Relaxed surfaces of InSb6Al5 (Cm)

Miller indices refer to the conventional cell with roughly a = 8.7 Å, b = 8.7 Å, c = 19.4 Å, beta = 96.4°. A slab's termination, or an adsorbate's site, needn't be the most stable one. Unless it was free, the lattice is the bulk crystal's, which may come from another functional.

A (113) slab (30 Al, 6 In and 36 Sb atoms), relaxed in r2SCAN+rVV10 with the first 24 atoms held:
72
Lattice="6.1289 0 0 -1.1514 27.8534 0 0 0 25.3731" pbc="T T F"
Al 3.415 15.853 11.454
Al 3.48 20.141 11.463
Sb 1.835 17.994 11.56
Sb 2.01 22.364 11.593
Al 3.526 24.561 11.609
Al 4.777 1.035 11.685
Sb 3.248 3.193 11.663
Sb 2.022 26.745 11.653
Al 4.742 5.375 11.788
Sb 3.299 7.596 11.782
Sb 2.329 13.391 11.818
In 5.365 9.447 12.211
Sb 4.386 11.892 13.283
In 1.23 7.997 13.635
Al 0.294 13.664 13.594
Sb 4.997 15.913 13.595
Al 0.348 18.101 13.746
Sb 4.941 20.244 13.698
Al 0.421 22.383 13.738
Al 1.746 3.273 13.842
Sb 5.049 24.569 13.78
Al 0.44 26.762 13.803
Sb 0.114 1.118 13.908
Sb 0.182 5.409 13.92
Sb 1.831 22.352 6.975
Sb 1.852 26.758 7.017
Sb 3.065 3.301 7.093
Sb 3.129 7.616 7.101
Sb 3.41 12.051 7.118
Sb 2.438 17.636 7.406
Al 4.285 1.081 7.84
Al 3.121 20.191 7.814
Al 3.114 24.554 7.753
Al 4.384 5.446 7.925
Al 4.371 9.748 8.03
In 5.292 13.615 8.454
Sb 4.496 16.314 9.015
In 1.579 12.331 9.262
Al 0.489 18.001 9.27
Al 0.568 22.465 9.345
Al 1.754 3.283 9.437
Sb 5.203 20.269 9.389
Al 0.578 26.772 9.38
Sb 0.197 1.096 9.506
Al 1.901 7.638 9.48
Sb -1.007 24.608 9.454
Sb 0.254 5.493 9.643
Sb 0.345 9.805 9.627
Al 3.359 11.499 15.801
Sb 1.808 13.665 15.797
Al 3.455 15.802 15.823
Sb 1.956 18.011 15.859
Sb 1.978 22.359 15.908
Al 3.514 20.188 15.984
Al 3.561 24.52 16.037
Sb 1.99 26.675 15.963
Al 4.669 0.995 16.144
Sb 3.163 3.199 16.082
Sb 2.226 9.049 16.073
In 5.077 5.267 16.452
Al -0.198 9.402 17.18
In 0.742 3.308 17.532
Al -0.183 13.811 17.457
Al -0.099 18.038 17.501
Al -0.046 22.374 17.584
Sb 4.079 7.576 17.735
Al -0.025 26.702 17.673
Sb 4.763 11.577 18.065
Sb 4.641 15.919 18.241
Sb 4.801 20.196 18.338
Sb 4.813 24.513 18.41
Sb 5.86 0.886 18.555

A (010) slab (30 Al, 6 In and 36 Sb atoms), relaxed in r2SCAN+rVV10 with the first 24 atoms held:
72
Lattice="8.5838 0 0 -2.1493 19.4705 0 0 0 25.3878" pbc="T T F"
Sb -0.004 5.445 11.545
Al 2.145 10.07 11.642
Sb -0.001 11.628 11.64
Al 2.147 16.257 11.566
Al 2.143 3.872 11.653
Al 6.435 3.872 11.656
Al 6.437 10.07 11.668
Sb 4.291 11.628 11.67
Al 6.439 16.257 11.744
Sb 0 17.805 11.65
Sb 4.292 17.805 11.659
Sb 4.288 5.445 11.764
Sb 1.466 2.411 13.842
Sb 7.113 2.412 13.842
Al 0.005 6.876 13.842
Al 4.283 7.083 13.842
Sb 2.09 8.547 13.842
Sb 6.489 8.523 13.842
Al 0.043 13.149 13.842
Al 4.247 13.178 13.842
Sb 6.444 14.643 13.842
Sb 2.137 14.797 13.842
In 0.716 19.406 13.842
In 3.562 19.41 13.842
Sb 0.003 17.909 6.823
Sb 4.279 17.917 6.824
Sb 4.293 5.739 7.008
Sb 4.297 11.838 7.037
Sb -0.01 11.796 7.053
Sb -0.003 5.359 7.158
Al 6.431 16.634 7.645
Al 2.162 10.542 7.837
Al 6.417 10.523 7.834
Al 2.144 16.731 7.783
Al 2.293 4.305 7.919
Al 6.288 4.302 7.92
Al -0.004 6.94 9.331
In -0.711 19.21 9.28
In 4.991 19.209 9.285
Al 4.291 6.881 9.44
Al -0.027 13.125 9.393
Al 4.314 13.118 9.404
Sb 2.145 14.666 9.445
Sb 2.158 8.481 9.487
Sb 6.421 8.484 9.505
Sb 6.433 14.739 9.512
Sb 2.834 2.281 9.555
Sb 5.744 2.281 9.559
Sb 4.289 5.375 15.836
Sb 0.003 11.58 16.011
Sb 4.285 11.564 15.974
Al 6.436 16.192 16.012
Sb 4.265 17.738 16.048
Al 2.139 3.82 16.097
Al 6.441 3.822 16.094
Sb -0.002 5.414 16.126
Al 2.137 9.998 16.12
Al 6.443 10.006 16.092
Sb 0.022 17.739 16.054
Al 2.144 16.147 16.233
In 1.438 0.514 17.521
In 7.149 0.512 17.515
Al 4.291 7.355 17.6
Al -0.003 7.501 17.711
Al -0.014 13.61 17.685
Al 4.301 13.583 17.669
Sb 2.85 2.698 18.439
Sb 5.734 2.695 18.435
Sb 6.382 8.717 18.447
Sb 6.426 14.94 18.407
Sb 2.197 8.698 18.468
Sb 2.152 14.808 18.55

A (11-3) slab (30 Al, 6 In and 36 Sb atoms), relaxed in r2SCAN+rVV10 with the first 26 atoms held:
72
Lattice="6.1289 0 0 -1.8588 25.7485 0 0 0 27.8047" pbc="T T F"
Sb 2.71 10.774 11.367
Sb 3.678 16.543 11.804
Al 2.59 18.966 12.373
Sb 4.171 21.107 12.443
Al 2.537 23.245 12.727
Sb 3.997 25.483 12.759
Al 4.324 1.921 12.958
Sb -0.283 4.088 13.082
Al 4.305 6.269 13.277
Sb -0.357 8.493 13.328
Al 4.153 10.645 13.584
Sb -0.407 12.775 13.679
In 4.658 15.324 14.179
Al -0.532 20.97 14.688
Sb 1.504 19.181 14.852
Sb 0.892 23.212 14.876
Al -0.596 25.401 14.901
Sb 2.808 1.771 15.15
Al 1.219 3.914 15.261
Sb 2.701 6.107 15.414
Al 1.12 8.254 15.527
In 0.523 16.657 15.713
Sb 2.659 10.388 15.755
Al 1.156 12.568 15.807
Sb 2.592 14.784 16.001
Sb 3.56 20.552 16.437
Sb 4.506 17.242 7.519
Sb 4.24 21.502 7.841
Sb 6.107 0.056 8.164
Sb -0.078 4.332 8.465
Sb -0.576 13.156 8.514
Al 3.089 19.243 8.573
Sb 0.066 8.522 8.667
Al 3.728 15.09 8.827
Al 2.98 23.604 8.822
Al 4.79 2.127 9.133
In 4.607 10.685 9.35
Al 4.781 6.426 9.407
Al -0.464 17.091 9.93
Al -0.574 21.409 10.167
Sb 1.576 15.299 10.329
Sb 1.004 19.265 10.264
Sb 0.99 23.513 10.538
Al -0.629 25.648 10.535
Sb 2.753 2.069 10.801
Al 1.194 4.243 10.828
Sb 2.754 6.4 11.097
Al 1.188 8.579 11.117
In 0.728 12.767 11.139
Al 2.421 22.949 17.058
Sb 4.021 25.116 17.075
Al 4.281 1.528 17.404
Sb 5.756 3.766 17.405
Al 4.172 5.925 17.668
Sb -0.423 8.109 17.699
Sb -0.501 12.504 17.926
Al 4.158 10.278 17.983
Al 3.974 14.619 18.296
Sb -0.656 16.793 18.283
Al -0.086 25.092 18.797
In 4.163 19.236 18.912
Al 1.67 3.708 19.065
Al 1.622 8.027 19.361
Al 1.512 12.377 19.636
In 0.385 20.605 19.572
Sb 1.529 23.156 19.555
Sb 2.952 1.504 19.73
Al 1.43 16.662 19.888
Sb 2.907 5.82 20.028
Sb 2.822 10.171 20.302
Sb 2.72 14.475 20.65
Sb 2.231 18.935 20.93

A (010) slab (60 Al, 12 In and 72 Sb atoms), relaxed in r2SCAN+rVV10:
144
Lattice="8.5838 0 0 4.2852 38.941 0 0 0 27.6849" pbc="T T F"
Sb 6.417 37.221 6.892
Sb 10.681 37.226 6.878
Sb 10.687 25.26 7.073
Sb 6.405 31.27 7.125
Sb 10.711 31.307 7.111
Sb 6.424 24.856 7.241
Al 4.254 35.969 7.73
Al 4.249 30.009 7.938
Al 8.574 30.028 7.941
Al 8.555 36.08 7.897
Al 4.108 23.859 8.036
Al 8.72 23.815 8.07
In 8.337 18.895 8.541
Sb 2.118 14.805 8.976
Sb 2.157 8.614 9.112
Sb 6.364 8.634 9.117
Sb 6.403 14.924 9.133
In 5.721 38.538 9.333
In 11.42 38.528 9.311
Al 6.412 26.449 9.386
Al 10.703 26.408 9.485
Al 10.722 32.547 9.496
Al 6.391 32.571 9.473
Sb 9.209 21.711 9.615
Sb 3.533 21.785 9.586
Sb 4.259 27.988 9.633
Sb 8.563 27.987 9.615
Sb 8.562 34.091 9.633
Sb 2.887 2.074 9.73
In 5.646 19.668 9.709
Sb 4.259 34.155 9.661
Sb 5.572 1.943 9.923
Al 8.547 7.427 9.9
Al 4.264 13.604 9.89
Al 8.549 13.616 9.872
Al 4.266 7.323 10.006
Al 2.069 16.205 11.275
Al 2.111 10 11.417
Al 6.418 10.006 11.432
Sb 4.26 17.757 11.382
Sb 8.536 17.821 11.362
Sb 8.55 5.315 11.476
Al 6.421 16.205 11.526
Sb 4.262 11.559 11.579
Sb 8.559 11.576 11.552
Sb 6.416 24.935 11.587
Al 2.131 3.779 11.685
Al 6.389 3.776 11.728
Al 8.559 23.337 11.694
Al 4.264 23.353 11.678
Sb 6.419 31.11 11.73
Sb 10.694 31.053 11.745
Sb 4.262 5.36 11.797
Sb 10.698 24.934 11.776
Al 4.293 29.526 11.832
Al 8.526 29.508 11.815
Al 8.558 35.633 11.798
Sb 6.433 37.227 11.773
Sb 10.692 37.22 11.766
Al 4.276 35.68 11.89
Sb 2.134 14.753 13.599
In 9.282 19.309 13.644
Sb 2.053 8.521 13.671
Sb 6.471 8.516 13.674
Al 8.606 13.133 13.748
Sb 6.419 14.629 13.674
In 3.559 19.301 13.65
Al 8.555 6.837 13.771
Al 4.26 7.078 13.831
Al 4.236 13.123 13.763
Sb 4.96 21.795 13.788
Sb 7.886 21.801 13.821
Sb 1.452 2.331 13.864
Sb 7.109 2.324 13.896
Al 6.406 26.307 13.914
Al 10.694 26.549 13.854
Al 6.457 32.603 13.937
Al 10.67 32.594 13.922
Sb 4.321 27.987 14.011
Sb 8.488 27.991 14.014
Sb 4.269 34.1 14.011
In 7.133 38.779 14.041
In 9.994 38.771 14.035
Sb 8.569 34.223 14.086
Al 6.425 16.21 15.795
Sb 4.263 5.464 15.909
Al 2.092 10.038 15.87
Al 6.443 10.055 15.853
Sb 4.259 11.582 15.94
Al 2.123 16.163 15.887
Sb 4.257 17.75 15.919
Sb 8.582 17.757 15.912
Sb 10.696 24.83 15.888
Al 2.124 3.866 15.991
Al 6.414 3.883 16.007
Sb 8.568 11.64 15.955
Al 4.24 23.246 15.957
Al 8.566 23.25 16
Sb 8.565 5.464 16.098
Sb 6.41 31.046 16.133
Sb 10.697 31.03 16.106
Sb 6.401 24.785 16.209
Al 4.272 35.675 16.159
Al 4.269 29.476 16.253
Al 8.546 29.471 16.267
Sb 10.694 37.227 16.303
Sb 6.386 37.292 16.323
Al 8.504 35.675 16.409
Al 10.7 26.793 17.679
Sb 3.423 21.414 17.762
Al 6.398 26.897 17.785
Al 6.4 33.086 17.813
Al 10.698 33.074 17.795
In 7.796 0.197 17.976
Sb 6.408 14.684 18.024
Sb 9.322 21.545 17.955
Sb 2.774 2.241 18.07
Sb 5.682 2.315 18.099
Sb 2.129 8.517 18.07
Sb 6.409 8.518 18.052
Sb 2.128 14.621 18.052
Al 4.268 6.937 18.2
Al 4.288 13.076 18.189
Al 8.541 13.1 18.212
Al 8.561 6.979 18.299
In 4.986 19.057 18.374
In 7.871 19.067 18.352
Sb 4.215 28.104 18.568
Sb 8.592 28.084 18.573
Sb 4.254 34.394 18.552
Sb 8.553 34.276 18.709
In 6.187 38.366 19.144
Al 2.285 4.345 19.615
Al 6.257 4.389 19.649
Al 6.399 10.538 19.747
Al 2.14 10.557 19.744
Al 2.121 16.609 19.788
Al 6.404 16.499 19.955
Sb 8.573 5.386 20.444
Sb 4.253 5.789 20.612
Sb 4.277 11.837 20.574
Sb 8.554 11.8 20.56
Sb 4.246 17.756 20.807
Sb 8.566 17.75 20.793
